Relaxed structures from a DFT study of SiN adsorbed on Co/Si-terminated CoSi(100)

They can include metastable forms and reference structures, such as a clean host or a free molecule. Learned potentials proposed many of the starting structures, and made any amorphous part.

A slab (Co48NSi49), relaxed in rev-vdW-DF2 with the first 48 atoms held:
98
Lattice="12.4992 0 0 -3.1248 9.3744 0 0 0 22.5" pbc="T T F"
Co 0 2.219 6
Co 6.25 2.219 6
Co 3.125 5.344 6
Co 9.374 5.344 6
Co 0 8.469 6
Co 6.25 8.469 6
Si 0.983 0 6.055
Si 7.232 0 6.055
Si 4.107 3.125 6.055
Si 10.357 3.125 6.055
Si 0.983 6.25 6.055
Si 7.232 6.25 6.055
Si 4.687 0.58 6.874
Si 10.937 0.58 6.874
Co 2.468 1.562 6.929
Co 8.718 1.562 6.929
Si 1.562 3.704 6.874
Si 7.812 3.704 6.874
Co -0.657 4.687 6.929
Co 5.593 4.687 6.929
Si -1.562 6.829 6.874
Si 4.687 6.829 6.874
Co 2.468 7.812 6.929
Co 8.718 7.812 6.929
Co 4.687 2.468 8.21
Co 10.937 2.468 8.21
Co 1.562 5.593 8.21
Co 7.812 5.593 8.21
Co -1.562 8.718 8.21
Co 4.687 8.718 8.21
Si 0.58 1.562 8.264
Si 6.829 1.562 8.264
Si 3.704 4.687 8.264
Si 9.954 4.687 8.264
Si 0.58 7.812 8.264
Si 6.829 7.812 8.264
Co 5.344 0 9.139
Co 11.594 0 9.139
Si 3.125 0.983 9.084
Si 9.374 0.983 9.084
Co 2.219 3.125 9.139
Co 8.469 3.125 9.139
Si 0 4.107 9.084
Si 6.25 4.107 9.084
Co -0.906 6.25 9.139
Co 5.344 6.25 9.139
Si 3.125 7.232 9.084
Si 9.374 7.232 9.084
Co 0.018 2.223 10.432
Co 6.264 2.211 10.428
Co 3.139 5.334 10.419
Co 9.376 5.345 10.407
Co 0.009 8.459 10.425
Co 6.256 8.48 10.432
Si 0.983 -0.001 10.494
Si 7.229 0.003 10.508
Si 4.111 3.115 10.499
Si 10.371 3.117 10.488
Si 0.981 6.238 10.498
Si 7.222 6.266 10.481
Si 4.697 0.559 11.304
Si 10.944 0.571 11.305
Co 2.49 1.526 11.31
Co 8.723 1.561 11.346
Si 1.588 3.693 11.295
Si 7.803 3.701 11.291
Co 5.609 4.656 11.31
Si -1.554 6.84 11.303
Si 4.686 6.815 11.304
Co 2.477 7.773 11.314
Co 8.728 7.802 11.299
Co -0.633 4.675 11.362
Co 4.75 2.475 12.621
Co 10.999 2.463 12.632
Si 9.913 4.748 12.612
Co 1.602 5.597 12.616
Co 7.824 5.637 12.592
Co -1.529 8.718 12.622
Co 4.721 8.723 12.624
Si 3.736 4.667 12.841
Si 0.579 7.748 12.837
Si 0.625 1.54 12.859
Si 6.878 1.539 12.915
Si 6.856 7.796 12.854
Co 2.25 3.059 13.396
Co 5.335 6.185 13.41
Co 2.197 9.297 13.402
Co 8.439 9.346 13.431
Si 3.222 0.921 13.461
Si 9.448 0.907 13.488
Co 8.543 3.116 13.454
Si 6.348 4.071 13.473
Si 3.21 7.171 13.473
Si 9.399 7.244 13.492
Si 0.189 4.024 13.564
Co -1.02 6.189 13.556
Si 10.299 3.449 14.768
N -0.944 4.659 14.771

A slab (Co48NSi49), relaxed in rev-vdW-DF2 with the first 48 atoms held:
98
Lattice="12.4992 0 0 -3.1248 9.3744 0 0 0 22.5" pbc="T T F"
Co 0 2.219 6
Co 6.25 2.219 6
Co 3.125 5.344 6
Co 9.374 5.344 6
Co 0 8.469 6
Co 6.25 8.469 6
Si 0.983 0 6.055
Si 7.232 0 6.055
Si 4.107 3.125 6.055
Si 10.357 3.125 6.055
Si 0.983 6.25 6.055
Si 7.232 6.25 6.055
Si 4.687 0.58 6.874
Si 10.937 0.58 6.874
Co 2.468 1.562 6.929
Co 8.718 1.562 6.929
Si 1.562 3.704 6.874
Si 7.812 3.704 6.874
Co -0.657 4.687 6.929
Co 5.593 4.687 6.929
Si -1.562 6.829 6.874
Si 4.687 6.829 6.874
Co 2.468 7.812 6.929
Co 8.718 7.812 6.929
Co 4.687 2.468 8.21
Co 10.937 2.468 8.21
Co 1.562 5.593 8.21
Co 7.812 5.593 8.21
Co -1.562 8.718 8.21
Co 4.687 8.718 8.21
Si 0.58 1.562 8.264
Si 6.829 1.562 8.264
Si 3.704 4.687 8.264
Si 9.954 4.687 8.264
Si 0.58 7.812 8.264
Si 6.829 7.812 8.264
Co 5.344 0 9.139
Co 11.594 0 9.139
Si 3.125 0.983 9.084
Si 9.374 0.983 9.084
Co 2.219 3.125 9.139
Co 8.469 3.125 9.139
Si 0 4.107 9.084
Si 6.25 4.107 9.084
Co -0.906 6.25 9.139
Co 5.344 6.25 9.139
Si 3.125 7.232 9.084
Si 9.374 7.232 9.084
Co 0.023 2.211 10.424
Co 6.263 2.222 10.423
Co 3.142 5.335 10.427
Co 9.379 5.344 10.428
Co 0.006 8.468 10.424
Co 6.265 8.474 10.424
Si 7.234 0.007 10.478
Si 4.112 3.123 10.498
Si 10.367 3.12 10.486
Si 0.985 6.251 10.486
Si 7.226 6.258 10.48
Si -2.143 9.369 10.506
Si 4.694 0.571 11.304
Si 10.959 0.571 11.306
Co 2.493 1.538 11.316
Co 8.738 1.546 11.309
Si 1.575 3.691 11.307
Si 7.831 3.686 11.295
Co -0.621 4.658 11.295
Si -1.561 6.821 11.311
Si 4.681 6.829 11.303
Co 2.473 7.793 11.295
Co 8.735 7.776 11.337
Co 5.606 4.668 11.368
Co 4.732 2.474 12.632
Co 11.004 2.48 12.599
Co 1.622 5.627 12.602
Co 7.827 5.576 12.597
Co -1.53 8.725 12.628
Co 4.727 8.764 12.588
Si 3.723 4.692 12.806
Si 10.037 4.667 12.786
Si 0.607 7.804 12.848
Si 6.844 7.881 12.775
Si 0.621 1.54 12.854
Si 6.906 1.504 12.871
Co 2.219 3.078 13.415
Co 8.533 3.107 13.43
Co -0.894 6.19 13.397
Co 2.21 9.325 13.412
Co 8.463 9.314 13.428
Si 3.205 0.935 13.476
Si 9.481 0.973 13.497
Si 6.337 3.832 13.461
Si 0.108 4.077 13.478
Co 5.35 6.332 13.466
Si 3.212 7.225 13.462
Si 9.465 7.151 13.585
N 6.526 5.292 14.458
Si 8.234 4.965 14.895

A slab (Co48NSi49), relaxed in rev-vdW-DF2 with the first 48 atoms held:
98
Lattice="12.4992 0 0 -3.1248 9.3744 0 0 0 22.5" pbc="T T F"
Co 0 2.219 6
Co 6.25 2.219 6
Co 3.125 5.344 6
Co 9.374 5.344 6
Co 0 8.469 6
Co 6.25 8.469 6
Si 0.983 0 6.055
Si 7.232 0 6.055
Si 4.107 3.125 6.055
Si 10.357 3.125 6.055
Si 0.983 6.25 6.055
Si 7.232 6.25 6.055
Si 4.687 0.58 6.874
Si 10.937 0.58 6.874
Co 2.468 1.562 6.929
Co 8.718 1.562 6.929
Si 1.562 3.704 6.874
Si 7.812 3.704 6.874
Co -0.657 4.687 6.929
Co 5.593 4.687 6.929
Si -1.562 6.829 6.874
Si 4.687 6.829 6.874
Co 2.468 7.812 6.929
Co 8.718 7.812 6.929
Co 4.687 2.468 8.21
Co 10.937 2.468 8.21
Co 1.562 5.593 8.21
Co 7.812 5.593 8.21
Co -1.562 8.718 8.21
Co 4.687 8.718 8.21
Si 0.58 1.562 8.264
Si 6.829 1.562 8.264
Si 3.704 4.687 8.264
Si 9.954 4.687 8.264
Si 0.58 7.812 8.264
Si 6.829 7.812 8.264
Co 5.344 0 9.139
Co 11.594 0 9.139
Si 3.125 0.983 9.084
Si 9.374 0.983 9.084
Co 2.219 3.125 9.139
Co 8.469 3.125 9.139
Si 0 4.107 9.084
Si 6.25 4.107 9.084
Co -0.906 6.25 9.139
Co 5.344 6.25 9.139
Si 3.125 7.232 9.084
Si 9.374 7.232 9.084
Co 0.013 2.227 10.423
Co 6.255 2.216 10.428
Co 3.147 5.337 10.421
Co 9.378 5.336 10.419
Co 0.012 8.469 10.419
Co 6.262 8.466 10.43
Si 0.981 0.003 10.484
Si 7.234 0.006 10.492
Si 4.105 3.117 10.507
Si 10.356 3.13 10.485
Si 0.991 6.246 10.477
Si 7.232 6.254 10.507
Si 4.684 0.57 11.318
Si 10.941 0.587 11.296
Co 8.729 1.544 11.312
Si 1.584 3.698 11.301
Si 7.814 3.695 11.304
Co -0.638 4.672 11.328
Co 5.617 4.664 11.317
Si -1.561 6.782 11.291
Si 4.695 6.822 11.305
Co 2.504 7.787 11.292
Co 8.73 7.805 11.339
Co 2.48 1.515 11.354
Co 4.711 2.477 12.627
Co 10.964 2.508 12.599
Co 1.62 5.619 12.586
Co 7.857 5.611 12.65
Co -1.53 8.647 12.572
Co 4.725 8.756 12.618
Si 6.842 1.55 12.846
Si 0.585 1.621 12.789
Si 9.992 4.663 12.822
Si 0.655 7.798 12.759
Si 3.739 4.676 12.857
Si 6.826 7.854 12.856
Co 11.611 0.019 13.446
Co 2.203 3.093 13.411
Co 8.445 3.084 13.417
Co 5.335 6.213 13.406
Co 2.192 9.314 13.424
Si 9.463 0.977 13.486
Si 0.106 4.085 13.497
Si 6.323 4.061 13.473
Co -0.837 6.206 13.46
Si 3.221 7.2 13.472
Si 9.187 7.21 13.542
Si 3.175 0.936 13.613
N -1.79 7.414 14.469
Si -2.077 9.153 14.84

A slab (Co48NSi49), relaxed in rev-vdW-DF2 with the first 48 atoms held:
98
Lattice="12.4992 0 0 -3.1248 9.3744 0 0 0 22.5" pbc="T T F"
Co 0 2.219 6
Co 6.25 2.219 6
Co 3.125 5.344 6
Co 9.374 5.344 6
Co 0 8.469 6
Co 6.25 8.469 6
Si 0.983 0 6.055
Si 7.232 0 6.055
Si 4.107 3.125 6.055
Si 10.357 3.125 6.055
Si 0.983 6.25 6.055
Si 7.232 6.25 6.055
Si 4.687 0.58 6.874
Si 10.937 0.58 6.874
Co 2.468 1.562 6.929
Co 8.718 1.562 6.929
Si 1.562 3.704 6.874
Si 7.812 3.704 6.874
Co -0.657 4.687 6.929
Co 5.593 4.687 6.929
Si -1.562 6.829 6.874
Si 4.687 6.829 6.874
Co 2.468 7.812 6.929
Co 8.718 7.812 6.929
Co 4.687 2.468 8.21
Co 10.937 2.468 8.21
Co 1.562 5.593 8.21
Co 7.812 5.593 8.21
Co -1.562 8.718 8.21
Co 4.687 8.718 8.21
Si 0.58 1.562 8.264
Si 6.829 1.562 8.264
Si 3.704 4.687 8.264
Si 9.954 4.687 8.264
Si 0.58 7.812 8.264
Si 6.829 7.812 8.264
Co 5.344 0 9.139
Co 11.594 0 9.139
Si 3.125 0.983 9.084
Si 9.374 0.983 9.084
Co 2.219 3.125 9.139
Co 8.469 3.125 9.139
Si 0 4.107 9.084
Si 6.25 4.107 9.084
Co -0.906 6.25 9.139
Co 5.344 6.25 9.139
Si 3.125 7.232 9.084
Si 9.374 7.232 9.084
Co 0.013 2.217 10.419
Co 6.256 2.215 10.421
Co 3.138 5.343 10.429
Co 0.005 8.463 10.423
Co 6.256 8.467 10.43
Si 0.985 0.007 10.485
Si 4.109 3.132 10.495
Si 10.366 3.106 10.464
Co 9.387 5.339 10.45
Si 0.983 6.25 10.49
Si 7.238 6.265 10.494
Si 4.102 9.366 10.494
Si 4.686 0.565 11.303
Si 10.922 0.58 11.297
Co 2.483 1.54 11.309
Co 8.72 1.537 11.303
Si 1.57 3.701 11.299
Si 7.819 3.684 11.29
Co -0.634 4.666 11.302
Co 5.625 4.671 11.309
Si -1.569 6.835 11.324
Si 4.697 6.816 11.313
Co 2.48 7.78 11.313
Co 8.727 7.81 11.327
Co 4.726 2.488 12.611
Co 10.97 2.489 12.604
Co 1.606 5.615 12.614
Co 7.872 5.576 12.631
Co 4.729 8.731 12.616
Co -1.482 8.777 12.616
Si 10.014 4.58 12.715
Si 6.852 1.531 12.841
Si 0.61 1.588 12.837
Si 0.604 7.778 12.836
Si 3.735 4.694 12.861
Si 6.862 7.835 12.873
Co 11.523 0.075 13.449
Co 2.22 3.089 13.398
Co 8.45 3.072 13.437
Co -0.914 6.197 13.445
Co 5.364 6.197 13.435
Co 2.203 9.312 13.404
Si 3.226 0.962 13.485
Si 9.416 0.971 13.506
Si 6.28 4.042 13.454
Si 0.107 4.068 13.483
Si 3.23 7.191 13.479
Si 9.464 7.551 13.566
N 9.53 5.863 14.053
Si 8.347 4.759 14.963

A slab (Co48NSi49), relaxed in rev-vdW-DF2 with the first 48 atoms held:
98
Lattice="12.4992 0 0 -3.1248 9.3744 0 0 0 22.5" pbc="T T F"
Co 0 2.219 6
Co 6.25 2.219 6
Co 3.125 5.344 6
Co 9.374 5.344 6
Co 0 8.469 6
Co 6.25 8.469 6
Si 0.983 0 6.055
Si 7.232 0 6.055
Si 4.107 3.125 6.055
Si 10.357 3.125 6.055
Si 0.983 6.25 6.055
Si 7.232 6.25 6.055
Si 4.687 0.58 6.874
Si 10.937 0.58 6.874
Co 2.468 1.562 6.929
Co 8.718 1.562 6.929
Si 1.562 3.704 6.874
Si 7.812 3.704 6.874
Co -0.657 4.687 6.929
Co 5.593 4.687 6.929
Si -1.562 6.829 6.874
Si 4.687 6.829 6.874
Co 2.468 7.812 6.929
Co 8.718 7.812 6.929
Co 4.687 2.468 8.21
Co 10.937 2.468 8.21
Co 1.562 5.593 8.21
Co 7.812 5.593 8.21
Co -1.562 8.718 8.21
Co 4.687 8.718 8.21
Si 0.58 1.562 8.264
Si 6.829 1.562 8.264
Si 3.704 4.687 8.264
Si 9.954 4.687 8.264
Si 0.58 7.812 8.264
Si 6.829 7.812 8.264
Co 5.344 0 9.139
Co 11.594 0 9.139
Si 3.125 0.983 9.084
Si 9.374 0.983 9.084
Co 2.219 3.125 9.139
Co 8.469 3.125 9.139
Si 0 4.107 9.084
Si 6.25 4.107 9.084
Co -0.906 6.25 9.139
Co 5.344 6.25 9.139
Si 3.125 7.232 9.084
Si 9.374 7.232 9.084
Co 0.004 2.206 10.429
Co 6.259 2.226 10.435
Co 3.134 5.341 10.426
Co 9.398 5.333 10.415
Co 0.015 8.464 10.429
Co 6.25 8.465 10.416
Si 0.988 0.003 10.488
Si 7.227 0.015 10.496
Si 4.104 3.131 10.508
Si 10.355 3.115 10.491
Si 0.983 6.245 10.497
Si 7.251 6.217 10.451
Si 4.691 0.578 11.309
Si 10.934 0.558 11.345
Co 2.48 1.531 11.314
Co 8.726 1.541 11.343
Si 1.565 3.684 11.304
Si 7.805 3.695 11.302
Co -0.64 4.657 11.306
Co 5.585 4.697 11.332
Si -1.542 6.821 11.297
Si 4.666 6.831 11.305
Co 2.481 7.794 11.309
Co 8.777 7.79 11.281
Si 6.892 7.709 12.541
Co 4.728 2.498 12.631
Co 10.961 2.474 12.608
Co 1.61 5.596 12.614
Co 7.863 5.598 12.586
Co -1.53 8.743 12.622
Co 4.716 8.739 12.65
Si 0.564 1.5 12.838
Si 9.998 4.674 12.844
Si 6.852 1.578 12.888
Si 3.752 4.681 12.925
Si 0.604 7.806 12.851
Co 2.19 3.055 13.401
Co 8.417 3.166 13.432
Co -0.899 6.197 13.392
Co 2.212 9.324 13.422
Si 3.218 0.941 13.472
Si 0.079 4.05 13.468
Si 6.305 4.122 13.514
Co 5.392 6.29 13.499
Si 3.165 7.19 13.465
Si 9.493 7.159 13.472
Co 8.389 9.21 13.542
Si 9.361 1.148 13.62
Si 5.783 8.137 14.716
N 10.102 0.063 14.813
